Relaxed structures from a DFT study of the aqueous cleavage of the Ga-N bond of Ga(OH)2(H2O)-NHGa(OH)2(H2O) (a cluster model of GaN) by HBr; 3 further explicit waters, its parts already together

They can include metastable forms and fragments. Learned potentials proposed many of the starting structures.

The reactants' complex (1 Br, 2 Ga, 16 H, 1 N and 9 O atoms, singlet), relaxed in B3LYP-D4 in a continuum of water:
29
pbc="F F F"
O 0.386 1.435 3.311
Ga 0.09 0.787 1.633
O 0.946 1.815 0.333
O 0.794 -0.982 1.402
N -1.78 0.602 1.057
Ga -2.071 0.267 -0.856
O -1.93 -1.529 -1.233
O -3.587 1.018 -1.542
O -0.503 1.112 -1.688
Br 0.734 -1.338 -3.339
O 2.486 -1.33 -0.501
O -1.09 -2.71 1.011
O 3.506 1.189 -0.344
H -0.139 0.97 3.981
H 0.884 2.765 0.519
H 1.467 -1.112 0.637
H -2.218 -0.165 1.581
H -2.293 1.449 1.329
H -1.226 -1.685 -1.895
H -3.717 1.926 -1.229
H -0.011 0.463 -2.264
H 0.152 1.459 -0.986
H 1.989 -1.372 -1.349
H 2.965 -0.463 -0.531
H 0.085 -1.705 1.287
H -0.783 -3.612 0.832
H -1.439 -2.36 0.142
H 3.704 1.609 -1.195
H 2.596 1.5 -0.105

The products' complex (1 Br, 2 Ga, 16 H, 1 N and 9 O atoms, singlet), relaxed in B3LYP-D4 in a continuum of water:
29
pbc="F F F"
O 0.296 -2.541 -0.89
Ga 0.606 -0.975 -1.802
O 1.294 -1.027 -3.496
O 1.75 0.026 -0.638
N -1.037 0.123 -1.913
Ga -0.578 1.449 1.665
O 0.928 0.364 1.715
O -0.009 2.969 0.76
O -1.919 0.532 0.745
Br -1.341 1.982 3.863
O -1.613 -2.176 1.035
O 1.671 2.556 -1.257
O 0.215 -1.969 3.037
H 0.117 -3.281 -1.49
H 2.065 -1.611 -3.557
H 1.422 0.091 0.356
H -1.429 0.302 -0.961
H -0.849 1.032 -2.348
H 0.761 -0.472 2.21
H -0.731 3.589 0.581
H -2.798 0.926 0.846
H -1.763 -0.336 -2.472
H 0.848 -2.697 2.947
H 2.475 3.07 -1.093
H -1.804 -1.21 0.947
H 1.043 2.791 -0.513
H 1.83 0.993 -0.931
H -0.481 -2.144 2.348
H -0.968 -2.357 0.306

An intermediate (1 Br, 2 Ga, 16 H, 1 N and 9 O atoms, singlet), relaxed in B3LYP-D4 in a continuum of water:
29
pbc="F F F"
O -0.626 -2.936 -0.114
Ga -0.242 -1.268 -0.807
O -0.129 -1.068 -2.629
O 1.474 -0.933 -0.025
N -1.544 0.065 -0.188
Ga -1.001 1.816 0.515
O 0.189 2.558 -0.706
O -0.299 1.489 2.194
O -0.684 -2.762 2.584
Br -2.939 3.202 0.654
O -0.4 1.608 -3.264
O 2.511 1.272 -0.901
O 1.163 -0.727 2.502
H -1.442 -3.305 -0.486
H 0.605 -1.567 -3.019
H 1.426 -0.857 1.002
H -2.185 0.233 -0.972
H -2.116 -0.385 0.536
H 0.275 3.519 -0.617
H 0.019 2.292 2.634
H -0.35 -3.591 2.957
H -0.693 -2.901 1.599
H 0.507 -1.454 2.646
H 2.736 1.207 -1.842
H -0.281 0.644 -3.099
H 1.677 1.82 -0.864
H 1.93 -0.096 -0.378
H 0.624 0.11 2.479
H -0.207 2.016 -2.391
